Relaxed crystal structures

Y3Sc2In3 (P63/mcm), relaxed in r2SCAN:
{"group": "P6_3/mcm", "cell": {"a": 8.908, "c": 6.246}, "sites": [["Sc", "4d", "1/3", "2/3", 0], ["Y", "6g", 0.238, 0, 0.25], ["In", "6g", 0.5918, 0, 0.25]]}

Y4ZrIn3 (P-31m), relaxed in r2SCAN:
{"group": "P-31m", "cell": {"a": 8.929, "c": 6.49}, "sites": [["Zr", "2c", "1/3", "2/3", 0], ["Y", "2d", "1/3", "2/3", 0.5], ["Y", "6k", 0.2387, 0, 0.2451], ["In", "6k", 0.5966, 0, 0.228]]}

Lu2Y3In3 (P63/mcm), relaxed in r2SCAN:
{"group": "P6_3/mcm", "cell": {"a": 8.992, "c": 6.452}, "sites": [["Lu", "4d", "1/3", "2/3", 0], ["Y", "6g", 0.239, 0, 0.25], ["In", "6g", 0.5957, 0, 0.25]]}

LuY3ZrIn3 (P-31m), relaxed in r2SCAN:
{"group": "P-31m", "cell": {"a": 8.946, "c": 6.324}, "sites": [["Zr", "2c", "1/3", "2/3", 0], ["Lu", "2d", "1/3", "2/3", 0.5], ["Y", "6k", 0.2398, 0, 0.2491], ["In", "6k", 0.5957, 0, 0.2364]]}

LuY3ZrIn3 (P-6c2), relaxed in r2SCAN:
{"group": "P-6c2", "cell": {"a": 8.933, "c": 6.341}, "sites": [["Zr", "2c", "1/3", "2/3", 0], ["Lu", "2e", "2/3", "1/3", 0], ["Y", "6k", 0.2391, 0.9998, 0.25], ["In", "6k", 0.5924, 0.9936, 0.25]]}

Lu2Y2ThIn3 (Cmcm), relaxed in r2SCAN:
{"group": "Cmcm", "cell": {"a": 15.811, "b": 8.92, "c": 6.498}, "sites": [["Lu", "8e", 0.3333, 0, 0], ["Th", "4c", 0, 0.239, 0.25], ["Y", "8g", 0.1209, 0.879, 0.25], ["In", "4c", 0, 0.6014, 0.25], ["In", "8g", 0.2975, 0.6999, 0.25]]}

Lu3Y7In6 (P-62m), relaxed in r2SCAN:
{"group": "P-62m", "cell": {"a": 8.969, "c": 6.611}, "sites": [["Y", "4h", "1/3", "2/3", 0.2493], ["Lu", "3f", 0.2413, 0, 0], ["Y", "3g", 0.7602, 0, 0.5], ["In", "3f", 0.6044, 0, 0], ["In", "3g", 0.4, 0, 0.5]]}

LuY4In3 (Cmcm), relaxed in r2SCAN:
{"group": "Cmcm", "cell": {"a": 15.542, "b": 9.036, "c": 6.6}, "sites": [["Y", "8e", 0.3333, 0, 0], ["Lu", "4c", 0, 0.2428, 0.25], ["Y", "8g", 0.1191, 0.8813, 0.25], ["In", "4c", 0, 0.5986, 0.25], ["In", "8g", 0.301, 0.7003, 0.25]]}

Lu3Y2In3 (Cmcm), relaxed in r2SCAN:
{"group": "Cmcm", "cell": {"a": 15.407, "b": 8.977, "c": 6.422}, "sites": [["Lu", "8e", 0.3338, 0, 0], ["Lu", "4c", 0, 0.244, 0.25], ["Y", "8g", 0.1182, 0.8828, 0.25], ["In", "4c", 0, 0.5971, 0.25], ["In", "8g", 0.2986, 0.7027, 0.25]]}

LuY4In3 (P-31m), relaxed in r2SCAN:
{"group": "P-31m", "cell": {"a": 9.022, "c": 6.548}, "sites": [["Lu", "2c", "1/3", "2/3", 0], ["Y", "2d", "1/3", "2/3", 0.5], ["Y", "6k", 0.2392, 0, 0.2445], ["In", "6k", 0.5968, 0, 0.2392]]}
